Relaxed point defects in BiGa2S4 (P4/nnc)

Each is one defect in a periodic cell, named by the atoms that it adds and removes. Nearby atoms may have rearranged, and its site needn't be the most stable one. Unless it was free, the lattice is the bulk crystal's, which may come from another functional.

One Ga vacancy (Bi8Ga15S32, charge +3), loosely relaxed in r2SCAN:
55
Lattice="7.5938 7.5938 0 -7.5938 7.5938 0 0 0 12.1119" pbc="T T T"
Ga -0.036 3.862 0.041
Ga -3.926 7.52 0.041
S -2.331 8.662 1.245
S -5.527 6.47 1.28
S 1.073 10.03 1.277
S 5.215 8.807 1.365
S 2.67 6.415 1.549
S -1.297 12.599 1.487
S 1.315 2.653 1.62
S -1.259 5.042 1.654
Bi 3.896 4.402 2.763
Ga 3.99 7.779 2.921
Ga 0.029 11.273 2.859
Ga 0.034 3.87 3.105
Bi -0.884 7.515 3.108
Bi -6.61 7.908 3.15
S 5.023 6.268 4.388
S -1.305 10.139 4.364
S 1.231 12.514 4.395
Bi -3.695 3.731 4.452
S 2.678 8.824 4.465
S -4.74 9.011 4.477
S -1.099 2.552 4.601
S 1.351 5.036 4.555
S -2.35 6.267 4.778
Ga -0.031 11.313 5.94
Ga 3.752 7.478 6.006
Ga -3.753 7.605 5.964
Ga 0.103 3.812 6.128
Bi -3.9 11.259 6.676
S -4.954 6.347 7.45
S -1.415 12.464 7.378
S 2.662 6.139 7.507
S 4.96 8.714 7.493
S -2.707 8.958 7.545
S 1.201 10.179 7.477
S -1.177 4.933 7.627
Bi 3.843 11.325 7.59
S 1.394 2.653 7.65
Ga -0.119 11.366 8.919
Ga 3.79 7.481 9.044
Ga -3.913 7.637 9.035
Ga 0.112 3.863 9.19
S -1.36 10.126 10.444
S 2.481 8.638 10.532
S 0.99 12.66 10.488
S -1.06 2.487 10.643
S -2.607 6.447 10.562
S 5.137 6.385 10.552
S -5.173 8.739 10.615
S 1.094 5.21 10.738
Bi -0.361 7.844 11.428
Bi 0.027 15.106 11.413
Ga 3.897 7.629 12.012
Ga -0.163 11.343 11.989

One interstitial Ga atom (Bi8Ga17S32, charge +1), relaxed in r2SCAN:
57
Lattice="7.5938 7.5938 0 -7.5938 7.5938 0 0 0 12.1119" pbc="T T T"
S 1.203 2.59 1.494
S -1.228 5.03 1.516
S -5.032 6.36 1.508
S 2.588 6.399 1.497
S -2.591 8.791 1.492
S 5.031 8.827 1.513
S 1.231 10.16 1.512
S -1.2 12.602 1.498
Bi 0 0.002 1.572
Bi 0 7.594 1.572
Ga -0.001 3.827 3.041
Ga -3.83 7.587 3.033
Ga 3.832 7.598 3.039
Ga 0.003 11.357 3.04
S -1.212 2.588 4.535
Bi -3.794 3.793 4.471
S 1.234 5.028 4.544
S -2.587 6.375 4.527
S 5.029 6.358 4.542
S -5.026 8.82 4.541
S 2.592 8.806 4.536
S -1.23 10.156 4.544
Bi -3.797 11.388 4.476
S 1.217 12.597 4.532
Ga 0.009 3.8 6.048
Ga -3.798 7.593 6.043
Ga 3.798 7.576 6.049
Ga -0.01 11.392 6.046
S -2.57 8.821 7.548
S 1.231 2.568 7.552
Bi -3.796 3.797 7.629
S -1.213 5.007 7.564
S -5.007 6.376 7.565
S 2.566 6.359 7.558
S 5.002 8.807 7.564
S 1.214 10.184 7.562
Bi -3.794 11.39 7.625
S -1.231 12.62 7.553
Ga 0 3.767 9.057
Ga -3.765 7.59 9.057
Ga 3.764 7.598 9.061
Ga 0.001 11.42 9.057
Bi 0.002 7.591 10.534
Bi 7.592 7.593 10.533
S -1.227 2.565 10.585
S 1.206 5.005 10.602
S -2.562 6.359 10.582
S 5.008 6.399 10.604
S -5.002 8.793 10.603
S 2.564 8.826 10.588
S -1.2 10.181 10.606
S 1.231 12.621 10.582
Ga -0.059 3.8 12.105
Ga -3.796 7.525 12.101
Ga 3.798 7.657 12.106
Ga -3.793 11.37 12.109
Ga 0.063 11.394 12.106

Bi in place of one S atom (Bi9Ga16S31, charge -3), loosely relaxed in r2SCAN:
56
Lattice="7.5938 7.5938 0 -7.5938 7.5938 0 0 0 12.1119" pbc="T T T"
Ga -3.82 7.377 0.026
Ga 3.781 7.736 0.005
Ga -0.079 11.436 0.043
Ga -0.179 3.441 0.102
Bi 0.197 0.884 1.387
Bi 2.395 3.052 1.518
S 2.602 6.438 1.473
S -2.548 8.644 1.484
S 4.762 9.066 1.525
S 1.176 10.157 1.489
S -1.226 4.995 1.567
S -4.984 6.207 1.559
Bi -0.036 7.499 1.564
S -1.259 12.606 1.553
Ga 0.288 3.929 2.994
Ga -3.829 7.481 3.023
Ga 3.768 7.677 2.997
Ga -0.029 11.402 2.992
Bi -3.749 3.756 4.43
Bi -3.822 11.358 4.421
S -1.106 2.669 4.478
S 4.986 6.388 4.461
S -1.212 10.14 4.523
S -2.556 6.314 4.557
S -4.954 8.74 4.595
S 2.539 8.801 4.584
S 1.243 12.541 4.563
S 1.293 5.192 4.704
Ga 0.043 3.848 6.038
Ga 3.765 7.506 6.025
Ga -3.735 7.539 6.086
Ga -0.015 11.345 6.054
S -1.263 5.047 7.505
S 5.011 8.751 7.494
S 1.172 2.606 7.6
S -4.969 6.302 7.573
S 2.621 6.315 7.613
S -2.526 8.738 7.609
S 1.215 10.165 7.589
Bi 3.836 11.328 7.626
S -1.243 12.548 7.571
Bi -3.825 11.318 7.752
Ga -0.127 3.806 9.07
Ga -3.736 7.497 9.094
Ga 3.827 7.583 9.08
Ga -0.004 11.391 9.116
S -1.5 2.579 10.367
Bi -0.004 0.124 10.47
Bi -0.033 7.475 10.512
S 2.514 8.787 10.527
S 1.021 4.947 10.641
S -2.57 6.221 10.598
S -4.924 8.698 10.597
S -1.213 10.165 10.611
S 1.151 12.653 10.623
S 5.05 6.475 10.658

Ga in place of one Bi atom (Bi7Ga17S32, charge -2), loosely relaxed in r2SCAN:
56
Lattice="7.5938 7.5938 0 -7.5938 7.5938 0 0 0 12.1119" pbc="T T T"
Ga 0.07 3.796 0.022
Ga -3.802 7.529 0.022
Ga 3.809 7.66 0.023
Ga -0.06 11.401 0.021
S 1.3 2.644 1.516
S -1.197 5.03 1.506
S -4.96 6.301 1.515
S 2.565 6.403 1.505
S -2.566 8.791 1.505
S 4.963 8.887 1.518
S 1.196 10.158 1.508
S -1.288 12.552 1.518
Bi -0.004 7.593 1.562
Ga -7.588 7.591 1.739
Ga 0.049 3.786 2.989
Ga -3.806 7.544 2.989
Ga 3.81 7.643 2.99
Ga -0.049 11.399 2.993
Bi 3.792 3.795 4.449
S -1.213 2.609 4.529
Bi -3.796 3.797 4.476
S 1.232 5.027 4.543
S -2.565 6.358 4.539
S 4.982 6.374 4.529
S -4.983 8.802 4.532
S 2.571 8.825 4.543
S -1.233 10.16 4.546
S 1.214 12.578 4.532
Ga 0.001 3.814 6.037
Ga -3.776 7.585 6.04
Ga 3.78 7.591 6.04
Ga 0.001 11.371 6.041
S 1.224 2.598 7.545
Bi -3.794 3.796 7.587
Bi 3.798 3.797 7.614
S -1.221 5.005 7.562
S -4.987 6.368 7.556
S 2.584 6.37 7.566
S -2.584 8.816 7.561
S 4.992 8.812 7.551
S 1.227 10.17 7.558
S -1.217 12.582 7.555
Ga 0.001 3.786 9.092
Ga -3.799 7.598 9.098
Ga 3.805 7.588 9.098
Ga 0.011 11.387 9.092
Bi 0.002 7.595 10.539
S -1.176 2.598 10.623
S 1.234 5.038 10.569
S -2.553 6.363 10.576
S 4.998 6.41 10.623
S -4.993 8.777 10.622
S 2.558 8.824 10.576
S -1.226 10.147 10.575
S 1.189 12.585 10.616
Bi -7.592 7.591 10.667

Ga in place of one S atom (Bi8Ga17S31, charge +1), loosely relaxed in r2SCAN:
56
Lattice="7.5938 7.5938 0 -7.5938 7.5938 0 0 0 12.1119" pbc="T T T"
Ga -0.062 4.017 0.158
Ga 1.565 2.109 1.413
S -1.408 5.258 1.519
S -4.947 6.178 1.519
S 2.539 6.43 1.524
S 5.126 8.692 1.51
S -2.69 8.825 1.486
S 1.29 10.189 1.493
S -1.278 12.456 1.507
Bi -0.001 7.702 1.556
Bi 0.025 14.858 1.598
Ga -0.03 4.038 2.902
Ga -3.817 7.527 3.019
Ga 3.823 7.593 3.04
Ga 0.028 11.307 3.043
S -1.144 2.657 4.401
Bi -3.773 3.812 4.471
S 1.25 5.073 4.512
S -5.076 8.816 4.454
S 2.627 8.837 4.539
Bi -3.769 11.416 4.494
S 1.221 12.579 4.523
S -2.601 6.403 4.586
S 5.02 6.358 4.563
S -1.221 10.131 4.55
Ga 0.031 3.808 6.021
Ga -3.88 7.621 6.045
Ga 0.003 11.371 6.049
Ga 3.814 7.613 6.071
S -2.643 8.854 7.536
S -1.208 12.608 7.547
S 1.237 2.6 7.572
Bi -3.785 3.803 7.612
Bi 3.79 3.829 7.627
S -1.196 4.966 7.589
S -5.053 6.391 7.575
S 2.568 6.405 7.564
S 5.034 8.837 7.583
S 1.235 10.164 7.552
Ga 0.001 11.377 9.05
Ga 0.026 3.777 9.148
Ga -3.811 7.617 9.065
Ga 3.797 7.612 9.082
S -2.551 6.384 10.534
Bi 0.036 7.632 10.519
S 4.986 6.337 10.579
S 2.607 8.837 10.616
S -1.217 10.158 10.571
S 1.22 12.587 10.584
Bi -0.015 15.095 10.582
S 1.222 5.057 10.679
S -5.057 8.75 10.679
S -1.102 2.591 10.781
Ga -3.794 7.458 12.105
Ga 3.813 7.58 12.104
Ga 0.028 11.331 12.079
